Cd3AsBr2Cl (Pm)

Cd3AsBr2Cl was built from Cd3SbBr3 (Pm; itself a constructed crystal) by replacing 33.3% of the Br by Cl in an ordered pattern, then replacing Sb by As.

Method
PBEsol: plane-wave DFT (our DFT code), gave the structure
HSE06: hybrid DFT (VASP), at the PBEsol geometry
PET-OMAD-S: machine-learned potential, relaxed for itself

Computing times, on virtual CPUs of a shared Intel Xeon server
Method | k-points | One run
PBEsol (our DFT code) | 4×5×3 | 55 s on 1 CPU
r2SCAN (our DFT code) | 4×5×3 | 39 s on 1 CPU
TASK (VASP) | 4×5×3 | not given
sX-LDA (VASP) | 2×3×2 | not given
HSE06 (VASP) | 2×3×2 | not given
PET-OMAD-S | n/a | under 1 s on 1 CPU
One run is the wall time to compute the 7-atom cell from scratch, at fixed geometry with those k-points, plus any analysis of its bands, orbitals and charges, which differs between methods.

The formation energy's elemental references include the Br2 molecule.

Structure
data_Cd3AsBr2Cl
_symmetry_space_group_name_H-M 'Pm'
_symmetry_Int_Tables_number 6
_cell_length_a 7.134
_cell_length_b 4.461
_cell_length_c 7.418
_cell_angle_alpha 90
_cell_angle_beta 91.09
_cell_angle_gamma 90
loop_
_atom_site_label
_atom_site_fract_x
_atom_site_fract_y
_atom_site_fract_z
Cl1 0.8667 0 0.3069
Br1 0.8553 0.5 0.8438
Br2 0.4231 0.5 0.4443
Cd1 0.0141 0 0.0063
Cd2 0.5218 0 0.2483
Cd3 0.4639 0.5 0.8122
As1 0.3616 0 0.9408

Properties
Property | PBEsol | HSE06 | PET-OMAD-S
Band gap (eV) | 0.73 | 1.67 | n/a
Formation energy (eV/atom) | −0.658 | n/a | −0.644
Volume per atom (Å³) | 33.72 | n/a | 33.70
Bulk modulus (GPa) | 16 | n/a | 15

In PBEsol the gap is direct; the valence edge is mainly As p; the conduction edge is mainly Cd s. TASK in the program VASP disagrees on the band gap, giving 2.13 eV. r2SCAN in our DFT code disagrees on the formation energy, giving −0.838 eV/atom. TASK in the program GPAW has no result, as it didn't converge within the allowed steps.

Stability
At 0 K, PBEsol finds no imaginary vibration at the zone centre, though r2SCAN in our DFT code finds a vibration that is very soft or unstable.